Relaxed structures from a DFT study of these cases:
- C on Si's site with added H near the interface of SiO2 on the polar faces of 4H-SiC
- C on Si's site near the interface of SiO2 on the polar faces of 4H-SiC

They can include metastable forms and reference structures, such as a clean host or a free molecule. Learned potentials proposed many of the starting structures, and made any amorphous part.

A periodic cell (C92H9O63Si119, charge +1), relaxed in r2SCAN:
283
Lattice="11.0972 0 0 -0.4268 11.089 0 -0.8096 0.6209 25.9901" pbc="T T T"
C 4.074 4.638 0.496
C 4.947 1.64 0.648
C 3.186 7.632 0.621
C 7.974 1.044 0.743
C 0.985 5.307 0.724
C 6.171 6.867 0.696
C 8.289 9.032 0.702
C 10.861 0.118 0.767
C 1.897 2.388 0.758
C 10.025 3.055 0.787
C 7.047 3.893 0.776
C 9.197 6.071 0.814
C 0.196 8.296 0.802
C 5.318 9.821 0.785
C 2.332 10.569 0.754
Si 3.639 2.903 1.225
Si 2.77 5.857 1.155
Si 6.61 2.179 1.348
Si 5.75 5.132 1.281
Si 7.867 7.325 1.345
Si 4.894 8.09 1.326
Si 1.912 8.827 1.33
Si 7.048 10.323 1.272
Si 1.472 0.667 1.373
Si 0.617 3.585 1.379
Si 8.752 4.322 1.385
Si -0.211 6.591 1.43
Si 9.995 9.505 1.374
Si 4.048 11.049 1.356
Si 9.645 1.372 1.498
C 2.769 5.846 3.113
C 6.613 2.157 3.245
C 3.632 2.902 3.16
C 5.742 5.112 3.188
C 7.892 7.32 3.234
C 4.901 8.076 3.22
C 1.925 8.817 3.221
C 7.05 10.31 3.203
C 4.053 11.043 3.24
C 1.481 0.675 3.259
C 9.612 1.399 3.34
C 0.63 3.617 3.264
C 8.75 4.365 3.263
C -0.203 6.58 3.291
C 10.013 9.526 3.264
Si 3.198 1.182 3.85
Si 5.321 3.389 3.836
Si 2.354 4.132 3.812
Si 7.448 5.597 3.839
Si 4.465 6.344 3.81
Si 1.526 7.082 3.826
Si 6.617 8.566 3.846
Si 6.189 0.432 3.861
Si 0.224 1.902 3.918
Si 8.314 2.651 3.902
Si 10.457 4.852 3.889
Si 9.594 7.808 3.886
Si 3.628 9.314 3.854
Si 0.635 10.031 3.872
Si 8.741 10.76 3.901
C 5.319 3.378 5.744
C 2.352 4.132 5.732
C 7.438 5.595 5.734
C 4.474 6.345 5.72
C 1.542 7.09 5.713
C 6.196 0.418 5.761
C 3.196 1.173 5.759
C 0.212 1.907 5.797
C 8.315 2.671 5.808
C 10.453 4.87 5.784
C 9.601 7.805 5.786
C 6.63 8.546 5.773
C 3.64 9.312 5.753
C 0.637 10.033 5.772
C 8.74 10.77 5.788
Si -0.152 6.603 6.329
Si 1.492 0.674 6.399
Si 9.591 1.418 6.392
Si 6.599 2.144 6.377
Si 3.617 2.893 6.381
Si 0.647 3.638 6.377
Si 8.729 4.423 6.395
Si 5.728 5.106 6.35
Si 2.786 5.85 6.366
Si 7.898 7.278 6.387
Si 4.907 8.065 6.364
Si 1.939 8.812 6.372
Si 10.023 9.54 6.394
Si 7.04 10.272 6.403
Si 4.058 11.033 6.386
C 5.706 5.098 8.242
C 0.015 6.66 8.172
C 1.478 0.676 8.292
C 9.569 1.447 8.269
C 6.595 2.124 8.264
C 3.606 2.882 8.286
C 0.638 3.65 8.259
C 8.686 4.573 8.337
C 2.801 5.846 8.269
C 7.939 7.145 8.335
C 4.912 8.065 8.263
C 1.956 8.83 8.267
C 10.015 9.54 8.28
C 7.044 10.24 8.298
C 4.057 11.029 8.287
H 10.11 6.379 8.484
Si 7.885 0.908 8.928
Si 4.88 1.654 8.947
Si 1.9 2.404 8.929
Si 10.036 3.173 8.889
Si 6.933 3.855 8.865
Si 4.025 4.598 8.919
Si 1.114 5.351 8.892
Si 6.112 6.795 8.917
Si 3.203 7.572 8.916
Si 0.254 8.354 8.88
Si 8.328 8.994 8.939
Si 5.323 9.784 8.93
Si 2.35 10.543 8.916
Si -0.67 11.29 8.913
C 8.653 5.974 8.991
C 9.008 6.059 10.449
C 10.041 3.086 10.733
C 6.94 3.826 10.701
C 7.866 0.918 10.835
C 1.891 2.41 10.834
C 4.013 4.606 10.827
C 1.028 5.339 10.795
C 6.119 6.823 10.795
C 3.171 7.568 10.82
C 0.168 8.296 10.763
C 8.285 9.039 10.813
C 5.297 9.78 10.832
C 2.311 10.522 10.804
C -0.681 11.274 10.802
C 4.859 1.643 10.874
Si 8.693 4.309 11.087
Si -0.296 6.557 11.303
Si 1.459 0.675 11.419
Si 5.739 5.084 11.415
Si 7.831 7.306 11.373
Si 1.877 8.798 11.421
Si 10.002 9.546 11.403
Si 9.575 1.415 11.469
Si 6.577 2.145 11.469
Si 3.582 2.897 11.513
Si 0.592 3.622 11.468
Si 2.743 5.846 11.459
Si 4.87 8.064 11.479
Si 7.003 10.278 11.454
Si 4.003 10.993 11.491
C 8.713 4.367 12.806
C -0.342 6.532 13.212
C 1.458 0.678 13.273
C 5.788 5.079 13.285
C 7.878 7.265 13.259
C 1.851 8.794 13.293
C 9.999 9.563 13.265
C 7.002 10.278 13.336
C 9.566 1.456 13.44
C 6.6 2.176 13.395
C 0.544 3.631 13.412
C 2.754 5.858 13.36
C 4.894 8.054 13.413
C 4 10.977 13.409
C 3.562 2.92 13.472
Si 10.171 4.8 13.833
Si 7.608 5.443 13.801
Si 9.569 7.818 13.825
Si 8.336 2.889 13.874
Si 4.526 6.3 13.94
Si 1.374 7.065 13.861
Si 0.597 10.047 13.898
Si 8.71 10.777 13.944
Si 6.149 0.424 13.982
Si 3.144 1.145 13.976
Si 0.209 1.876 14.007
Si 5.325 3.41 13.984
Si 6.639 8.525 13.964
Si 3.53 9.213 14.045
Si 2.225 4.194 14.057
C 8.701 4.42 15.133
H 1.144 7.1 15.304
O 9.524 7.926 15.456
O 0.65 10.215 15.542
O 6.038 0.426 15.592
O 2.942 1.023 15.604
O 5.492 3.627 15.611
O 4.769 6.164 15.563
O 6.982 8.537 15.588
O 8.721 10.501 15.569
O 0.418 1.664 15.662
O 1.973 4.473 15.668
O 3.295 8.934 15.654
Si 8.479 8.985 16.133
Si 1.516 0.545 16.24
H 8.686 4.454 16.22
Si 5.165 4.918 16.541
H 10.392 1.763 17.114
Si 2.371 5.132 17.109
O 2.402 6.75 17.072
Si 3.056 8.239 17.122
Si 6.21 0.733 17.159
O 7.436 1.772 17.315
O 3.856 4.579 17.421
O 6.26 5.287 17.662
O 8.75 8.931 17.695
O 4.87 1.433 17.758
O 4.523 8.165 17.783
O 1.213 11.504 17.836
O 6.075 10.384 17.859
O 9.999 1.515 17.961
O 2.076 9.105 18.073
O 1.478 4.577 18.335
Si 8.59 2.146 18.389
O 8.711 3.769 18.505
Si 5.564 9.051 18.638
O 8.942 6.47 18.699
Si 8.38 7.973 18.944
O 6.767 8.052 19.043
Si 1.466 10.324 18.953
Si 4.545 2.205 19.153
O 2.983 2.597 19.274
Si 5.876 5.032 19.263
O 5.485 3.473 19.399
Si 8.697 5.065 19.484
O 0.048 10.014 19.645
Si 1.872 3.695 19.658
H 4.824 5.922 19.741
O 8.141 1.452 19.781
O 4.835 9.548 19.976
O 7.224 5.218 20.14
O 0.522 2.984 20.203
O 2.492 10.665 20.179
O 4.955 1.16 20.307
O 9.036 8.583 20.274
O 9.798 4.857 20.64
Si 4.048 10.758 20.679
Si 10.079 9.689 20.817
O 2.429 4.647 20.877
Si 8.659 1.164 21.28
Si -0.521 3.595 21.299
O 9.241 10.982 21.309
O 9.515 2.47 21.734
O 1.06 6.702 21.753
O -0.232 9.03 22.072
O 7.344 0.926 22.214
Si 1.65 5.248 22.174
O 4.519 10.653 22.228
O 0.405 4.222 22.498
Si 0.204 7.645 22.754
Si 5.621 11.512 23.068
O 9.977 6.802 23.204
O 2.537 5.506 23.507
O 5.223 1.559 23.837
O 1.156 7.927 24.043
O 8.837 4.468 24.107
O 4.137 3.706 24.224
O 9.779 2.042 24.323
O 5.092 5.997 24.308
O 3.953 8.193 24.266
O 6.698 8.246 24.281
O 2.403 10.129 24.334
O 8.719 10.384 24.336
O 6.165 10.649 24.311
O 0.01 11.242 24.336
O 2.626 1.602 24.372
Si 9.602 5.883 24.47
Si 3.692 5.18 24.597
Si 4.087 2.21 24.749
Si 5.335 7.519 24.814
Si 2.456 8.572 24.757
Si 7.328 9.675 24.834
Si 1.511 11.331 24.899
Si 9.643 11.634 24.887
Si 8.807 3.128 25.047
O 7.458 2.141 25.334
O -0.081 5.665 25.287
O 8.569 6.776 25.358
H 1.003 3.022 25.653
H 6.269 4.496 25.671
H -0.637 8.868 25.697
H 4.481 10.455 25.682

A periodic cell (C92H9O63Si119, charge +2, net moment 1 μB), relaxed in r2SCAN:
283
Lattice="11.0972 0 0 -0.4268 11.089 0 -0.8096 0.6209 25.9901" pbc="T T T"
C 4.042 4.648 0.503
C 4.92 1.646 0.644
C 3.154 7.638 0.615
C 7.948 1.058 0.72
C 1.872 2.395 0.75
C 0.945 5.303 0.704
C 6.149 6.875 0.694
C 8.265 9.042 0.695
C 10.836 0.125 0.759
C 9.995 3.06 0.775
C 7.013 3.902 0.772
C 9.179 6.068 0.786
C 0.172 8.304 0.794
C 5.288 9.83 0.77
C 2.304 10.573 0.751
Si 3.611 2.913 1.227
Si 2.741 5.879 1.169
Si 6.575 2.19 1.348
Si 5.719 5.148 1.292
Si 4.858 8.104 1.321
Si 1.885 8.837 1.339
Si 7.012 10.343 1.255
Si 1.444 0.674 1.371
Si 0.582 3.583 1.379
Si 8.717 4.323 1.384
Si -0.238 6.62 1.44
Si 7.832 7.352 1.352
Si 9.964 9.52 1.375
Si 4.016 11.059 1.355
Si 9.615 1.379 1.494
C 2.728 5.858 3.127
C 6.588 2.17 3.238
C 3.608 2.911 3.157
C 5.714 5.128 3.194
C 7.862 7.335 3.232
C 4.856 8.087 3.203
C 1.885 8.813 3.233
C 7.019 10.334 3.176
C 4.021 11.049 3.236
C 1.455 0.68 3.253
C 9.585 1.407 3.333
C 0.607 3.619 3.254
C 8.723 4.375 3.257
C -0.24 6.583 3.283
C 9.984 9.533 3.258
Si 5.295 3.404 3.841
Si 2.329 4.136 3.816
Si 4.431 6.359 3.821
Si 6.561 8.601 3.817
Si 6.153 0.451 3.859
Si 3.17 1.193 3.852
Si 0.198 1.905 3.916
Si 8.288 2.66 3.904
Si 10.433 4.853 3.881
Si 7.424 5.609 3.856
Si 1.473 7.085 3.866
Si 9.565 7.821 3.894
Si 3.584 9.324 3.863
Si 0.603 10.041 3.879
Si 8.708 10.768 3.895
C 5.305 3.401 5.74
C 2.338 4.133 5.729
C 4.436 6.36 5.726
C 6.547 8.608 5.702
C 6.154 0.451 5.752
C 3.171 1.186 5.755
C 0.195 1.903 5.79
C 8.3 2.678 5.803
C 10.447 4.847 5.757
C 7.436 5.621 5.757
C 1.449 7.072 5.781
C 9.561 7.812 5.784
C 3.574 9.32 5.757
C 0.602 10.038 5.772
C 8.708 10.772 5.777
Si 7.81 7.38 6.326
Si 1.474 0.673 6.402
Si 9.574 1.412 6.387
Si 6.583 2.171 6.386
Si 3.61 2.902 6.385
Si 0.646 3.624 6.377
Si 8.755 4.419 6.401
Si 5.72 5.128 6.359
Si 2.747 5.849 6.383
Si -0.27 6.55 6.402
Si 4.852 8.091 6.364
Si 1.875 8.803 6.398
Si 9.995 9.542 6.398
Si 6.992 10.31 6.388
Si 4.021 11.043 6.39
C 5.732 5.138 8.242
C 7.679 7.509 8.163
C 1.477 0.664 8.291
C 9.577 1.404 8.258
C 6.61 2.191 8.266
C 3.624 2.892 8.284
C 0.676 3.605 8.258
C 8.872 4.526 8.336
C 2.751 5.845 8.279
C -0.365 6.451 8.342
C 4.826 8.097 8.257
C 1.847 8.769 8.286
C 9.989 9.529 8.278
C 6.984 10.34 8.278
C 4.02 11.038 8.285
H 8.418 6.787 8.494
Si 7.87 0.953 8.924
Si 4.896 1.672 8.949
Si 1.936 2.38 8.935
Si 10.105 3.078 8.883
Si 7.024 3.926 8.876
Si 4.042 4.607 8.93
Si 1.093 5.288 8.946
Si 6.091 6.873 8.875
Si 3.155 7.574 8.925
Si 0.136 8.267 8.939
Si 8.257 9.116 8.887
Si 5.289 9.806 8.922
Si 2.315 10.512 8.924
Si -0.659 11.261 8.918
C 9.554 5.751 8.998
C 9.274 5.992 10.447
C 10.08 3.055 10.726
C 6.989 3.838 10.707
C 7.89 0.916 10.828
C 1.925 2.396 10.836
C 4.056 4.601 10.83
C 1.09 5.315 10.831
C 6.178 6.818 10.761
C 3.201 7.558 10.825
C 0.198 8.283 10.806
C 8.312 9.034 10.771
C 5.315 9.779 10.822
C 2.333 10.512 10.807
C -0.655 11.258 10.802
C 4.89 1.644 10.871
Si 8.743 4.296 11.089
Si 7.904 7.281 11.306
Si 1.484 0.663 11.426
Si 5.782 5.088 11.406
Si -0.21 6.543 11.386
Si 1.909 8.793 11.436
Si 10.023 9.535 11.409
Si 7.024 10.27 11.444
Si 9.601 1.398 11.474
Si 6.61 2.148 11.469
Si 3.616 2.893 11.52
Si 0.626 3.6 11.488
Si 2.792 5.834 11.478
Si 4.912 8.058 11.47
Si 4.028 10.991 11.49
C 8.77 4.354 12.807
C 7.943 7.247 13.207
C 1.49 0.668 13.276
C 5.833 5.077 13.276
C -0.272 6.519 13.272
C 1.891 8.787 13.303
C 10.03 9.552 13.267
C 7.035 10.27 13.322
C 9.598 1.443 13.44
C 6.636 2.171 13.391
C 0.583 3.614 13.424
C 2.801 5.849 13.374
C 4.936 8.044 13.399
C 4.033 10.971 13.405
C 3.6 2.913 13.474
Si 7.655 5.434 13.786
Si 9.616 7.805 13.829
Si 8.372 2.879 13.876
Si 10.217 4.786 13.856
Si 4.572 6.293 13.943
Si 1.434 7.062 13.902
Si 6.686 8.509 13.93
Si 0.631 10.038 13.903
Si 8.739 10.765 13.944
Si 6.182 0.417 13.977
Si 3.178 1.137 13.979
Si 0.24 1.862 14.015
Si 5.365 3.408 13.982
Si 3.573 9.207 14.048
Si 2.264 4.185 14.068
C 8.734 4.411 15.134
H 1.231 7.119 15.344
O 9.552 7.914 15.457
O 0.679 10.206 15.545
O 6.066 0.414 15.586
O 2.971 1.015 15.605
O 5.533 3.626 15.606
O 4.812 6.161 15.564
O 7.019 8.506 15.554
O 8.738 10.489 15.567
O 0.444 1.652 15.668
O 1.998 4.468 15.675
O 3.339 8.923 15.655
Si 8.501 8.971 16.126
Si 1.545 0.537 16.243
H 8.706 4.446 16.22
Si 5.2 4.912 16.543
H 10.425 1.748 17.149
Si 2.404 5.122 17.117
O 2.441 6.739 17.087
Si 3.085 8.232 17.125
Si 6.233 0.725 17.155
O 7.461 1.764 17.303
O 3.888 4.561 17.415
O 6.289 5.281 17.668
O 8.76 8.922 17.689
O 4.896 1.429 17.756
O 4.547 8.161 17.794
O 1.238 11.503 17.838
O 6.097 10.376 17.858
O 10.015 1.495 17.986
O 2.093 9.1 18.064
O 1.508 4.568 18.342
Si 8.603 2.139 18.387
O 8.734 3.762 18.497
Si 5.588 9.046 18.643
O 8.963 6.462 18.69
Si 8.398 7.963 18.937
Si 1.484 10.316 18.947
O 6.787 8.042 19.048
Si 4.571 2.2 19.152
O 3.01 2.593 19.286
Si 5.9 5.025 19.267
O 5.511 3.466 19.405
Si 8.717 5.058 19.474
O 0.062 10.017 19.641
Si 1.894 3.686 19.664
H 4.846 5.913 19.745
O 8.13 1.459 19.78
O 4.866 9.544 19.986
O 7.249 5.211 20.142
O 0.545 2.972 20.212
O 2.51 10.651 20.176
O 4.977 1.15 20.305
O 9.056 8.574 20.267
O 9.82 4.851 20.63
Si 4.063 10.75 20.672
Si 10.084 9.695 20.801
O 2.435 4.644 20.89
Si 8.656 1.165 21.272
Si -0.511 3.585 21.29
O 9.234 10.98 21.299
O 9.521 2.465 21.732
O 1.047 6.702 21.749
O -0.234 9.044 22.07
O 7.347 0.933 22.224
Si 1.639 5.247 22.17
O 4.514 10.652 22.231
O 0.398 4.221 22.504
Si 0.19 7.653 22.735
Si 5.611 11.522 23.058
O 9.952 6.814 23.187
O 2.509 5.519 23.517
O 5.207 1.566 23.834
O 1.127 7.927 24.041
O 8.805 4.479 24.1
O 4.115 3.715 24.232
O 9.745 2.045 24.319
O 5.072 6.002 24.314
O 3.929 8.199 24.267
O 6.683 8.245 24.285
O 2.379 10.133 24.331
O 8.702 10.382 24.334
O 6.145 10.659 24.313
O -0.013 11.252 24.331
O 2.604 1.607 24.372
Si 9.572 5.891 24.437
Si 3.667 5.189 24.594
Si 4.067 2.214 24.739
Si 2.427 8.574 24.744
Si 5.311 7.527 24.806
Si 7.306 9.682 24.823
Si 1.488 11.335 24.89
Si 9.619 11.637 24.875
Si 8.776 3.134 25.033
O 7.419 2.159 25.326
O -0.123 5.715 25.291
O 8.554 6.786 25.36
H 0.98 3.029 25.644
H 6.233 4.507 25.667
H -0.658 8.876 25.689
H 4.444 10.463 25.667

A periodic cell (C92H9O63Si119, charge +3), relaxed in r2SCAN:
283
Lattice="11.0972 0 0 -0.4268 11.089 0 -0.8096 0.6209 25.9901" pbc="T T T"
C 4.041 4.649 0.5
C 4.918 1.647 0.641
C 3.153 7.64 0.611
C 7.95 1.06 0.71
C 1.871 2.397 0.746
C 0.943 5.303 0.696
C 6.149 6.877 0.69
C 8.265 9.044 0.692
C 2.303 10.575 0.747
C 10.835 0.126 0.755
C 9.993 3.061 0.771
C 7.011 3.902 0.768
C 9.18 6.069 0.778
C 0.172 8.306 0.79
C 5.285 9.831 0.765
Si 3.609 2.917 1.224
Si 2.738 5.883 1.164
Si 6.568 2.193 1.345
Si 5.715 5.152 1.288
Si 7.828 7.358 1.349
Si 4.854 8.106 1.317
Si 1.884 8.84 1.335
Si 7.008 10.345 1.25
Si 1.441 0.676 1.367
Si 0.578 3.585 1.375
Si 8.714 4.325 1.38
Si -0.241 6.625 1.438
Si 9.961 9.523 1.372
Si 4.012 11.062 1.351
Si 9.614 1.382 1.491
C 2.727 5.858 3.125
C 6.588 2.17 3.234
C 3.608 2.911 3.155
C 5.714 5.128 3.192
C 7.862 7.335 3.229
C 4.855 8.087 3.2
C 1.885 8.814 3.23
C 7.019 10.335 3.172
C 4.021 11.049 3.233
C 1.455 0.681 3.251
C 9.585 1.407 3.331
C 0.606 3.62 3.252
C 8.722 4.376 3.253
C -0.24 6.583 3.28
C 9.984 9.533 3.256
Si 5.292 3.406 3.838
Si 2.328 4.139 3.815
Si 4.429 6.36 3.819
Si 6.559 8.603 3.815
Si 6.151 0.452 3.858
Si 3.168 1.195 3.85
Si 0.197 1.907 3.915
Si 8.287 2.662 3.902
Si 10.432 4.854 3.879
Si 7.423 5.611 3.855
Si 1.472 7.088 3.866
Si 9.563 7.823 3.893
Si 3.582 9.326 3.862
Si 0.602 10.043 3.878
Si 8.706 10.77 3.893
C 5.306 3.401 5.738
C 2.339 4.133 5.728
C 4.435 6.36 5.723
C 6.547 8.608 5.7
C 6.154 0.451 5.75
C 3.171 1.186 5.753
C 0.195 1.903 5.79
C 8.3 2.678 5.802
C 10.448 4.847 5.756
C 7.437 5.621 5.755
C 1.449 7.072 5.78
C 9.562 7.811 5.783
C 3.574 9.32 5.755
C 0.602 10.038 5.77
C 8.708 10.772 5.775
Si 7.811 7.379 6.325
Si 1.475 0.671 6.402
Si 9.575 1.412 6.387
Si 6.584 2.17 6.385
Si 3.611 2.9 6.385
Si 0.647 3.624 6.377
Si 8.755 4.418 6.4
Si 5.721 5.128 6.358
Si 2.748 5.848 6.382
Si -0.269 6.55 6.401
Si 4.853 8.09 6.362
Si 1.876 8.802 6.398
Si 9.996 9.541 6.397
Si 6.992 10.31 6.388
Si 4.022 11.042 6.389
C 5.732 5.138 8.24
C 7.679 7.508 8.162
C 1.477 0.663 8.29
C 9.578 1.404 8.258
C 6.611 2.19 8.265
C 3.625 2.892 8.283
C 0.677 3.605 8.259
C 8.872 4.525 8.335
C 2.752 5.845 8.278
C -0.365 6.451 8.342
C 4.826 8.097 8.255
C 1.847 8.769 8.286
C 9.989 9.529 8.277
C 6.984 10.339 8.277
C 4.021 11.038 8.284
H 8.418 6.786 8.498
Si 7.871 0.952 8.925
Si 1.937 2.379 8.936
Si 10.105 3.078 8.883
Si 7.025 3.926 8.875
Si 4.043 4.606 8.93
Si 1.094 5.288 8.947
Si 6.092 6.873 8.874
Si 3.156 7.572 8.925
Si 0.136 8.265 8.939
Si 8.258 9.115 8.887
Si 5.29 9.804 8.923
Si 2.316 10.51 8.925
Si -0.658 11.26 8.918
Si 4.897 1.671 8.95
C 9.553 5.753 8.996
C 9.272 5.993 10.447
C 10.081 3.055 10.729
C 6.989 3.837 10.706
C 7.891 0.915 10.828
C 1.926 2.395 10.836
C 4.057 4.601 10.829
C 1.091 5.315 10.831
C 6.178 6.818 10.759
C 3.201 7.557 10.825
C 0.198 8.282 10.805
C 8.311 9.034 10.77
C 5.316 9.779 10.821
C 2.334 10.511 10.806
C -0.655 11.258 10.801
C 4.891 1.643 10.871
Si 8.74 4.299 11.089
Si 7.904 7.282 11.307
Si 1.484 0.664 11.428
Si 5.781 5.09 11.406
Si -0.211 6.543 11.388
Si 1.908 8.793 11.439
Si 10.021 9.536 11.411
Si 7.024 10.271 11.446
Si 9.601 1.398 11.478
Si 6.61 2.15 11.471
Si 3.616 2.894 11.524
Si 0.627 3.601 11.492
Si 2.791 5.834 11.481
Si 4.911 8.058 11.473
Si 4.028 10.991 11.493
C 8.778 4.347 12.808
C 7.946 7.243 13.206
C 1.493 0.666 13.276
C 5.839 5.074 13.275
C -0.27 6.516 13.273
C 1.893 8.784 13.304
C 10.032 9.549 13.267
C 7.037 10.267 13.322
C 9.601 1.439 13.441
C 6.639 2.169 13.391
C 0.587 3.611 13.423
C 2.805 5.847 13.376
C 4.939 8.041 13.399
C 4.035 10.968 13.405
C 3.604 2.912 13.475
Si 7.656 5.434 13.791
Si 9.617 7.803 13.835
Si 8.373 2.879 13.882
Si 10.218 4.786 13.863
Si 4.573 6.292 13.949
Si 1.433 7.062 13.909
Si 6.686 8.508 13.936
Si 0.631 10.038 13.91
Si 6.182 0.416 13.985
Si 3.179 1.137 13.986
Si 0.242 1.862 14.023
Si 5.367 3.408 13.99
Si 8.74 10.764 13.951
Si 2.264 4.186 14.077
Si 3.572 9.205 14.056
C 8.733 4.412 15.135
H 1.229 7.12 15.351
O 9.553 7.912 15.459
O 0.679 10.206 15.547
O 6.064 0.412 15.589
O 2.973 1.011 15.608
O 5.54 3.627 15.609
O 4.819 6.157 15.565
O 7.021 8.503 15.555
O 8.74 10.486 15.569
O 0.449 1.653 15.67
O 1.991 4.469 15.677
O 3.338 8.917 15.656
Si 8.502 8.968 16.135
H 8.703 4.447 16.222
Si 1.547 0.536 16.252
Si 5.202 4.91 16.552
Si 2.402 5.12 17.125
O 2.441 6.736 17.086
Si 3.085 8.229 17.134
Si 6.238 0.722 17.162
H 10.441 1.775 17.172
O 7.473 1.754 17.295
O 3.885 4.555 17.411
O 6.288 5.281 17.675
O 8.762 8.922 17.695
O 4.904 1.433 17.758
O 4.549 8.156 17.794
O 1.24 11.503 17.844
O 6.097 10.37 17.857
O 10.023 1.502 17.998
O 2.092 9.1 18.064
O 1.506 4.562 18.346
Si 8.605 2.141 18.389
O 8.728 3.764 18.49
Si 5.589 9.042 18.647
O 8.965 6.462 18.688
Si 8.399 7.959 18.944
O 6.787 8.038 19.05
Si 1.483 10.314 18.953
Si 4.575 2.199 19.158
O 3.013 2.591 19.288
Si 5.902 5.025 19.277
O 5.513 3.466 19.412
Si 8.719 5.058 19.472
O 0.058 10.014 19.639
Si 1.896 3.68 19.67
O 8.125 1.462 19.779
H 4.847 5.913 19.754
O 4.863 9.539 19.987
O 7.254 5.212 20.147
O 0.549 2.964 20.219
O 2.507 10.647 20.181
O 4.978 1.145 20.308
O 9.055 8.571 20.273
O 9.825 4.847 20.624
Si 4.061 10.746 20.673
Si 10.081 9.697 20.801
O 2.435 4.642 20.893
Si 8.654 1.167 21.27
Si -0.51 3.582 21.29
O 9.231 10.981 21.298
O 9.518 2.466 21.734
O 1.047 6.705 21.747
O -0.233 9.052 22.072
O 7.347 0.933 22.226
Si 1.635 5.248 22.167
O 4.512 10.648 22.233
O 0.393 4.224 22.507
Si 0.189 7.657 22.729
Si 5.61 11.52 23.053
O 9.95 6.819 23.182
O 2.504 5.521 23.519
O 5.208 1.563 23.835
O 1.123 7.929 24.041
O 8.798 4.483 24.099
O 4.119 3.717 24.233
O 9.739 2.045 24.318
O 5.072 6.002 24.314
O 3.929 8.201 24.265
O 6.686 8.243 24.285
O 2.382 10.136 24.329
O 8.704 10.378 24.333
O 6.143 10.659 24.314
O -0.014 11.253 24.328
O 2.6 1.613 24.37
Si 9.568 5.894 24.426
Si 3.666 5.191 24.585
Si 4.065 2.215 24.73
Si 2.425 8.576 24.735
Si 5.311 7.528 24.798
Si 7.305 9.683 24.815
Si 1.487 11.338 24.882
Si 9.618 11.636 24.866
Si 8.774 3.136 25.025
O 7.415 2.159 25.325
O -0.128 5.721 25.289
O 8.555 6.79 25.358
H 0.979 3.032 25.64
H 6.23 4.507 25.663
H -0.659 8.878 25.685
H 4.443 10.464 25.662
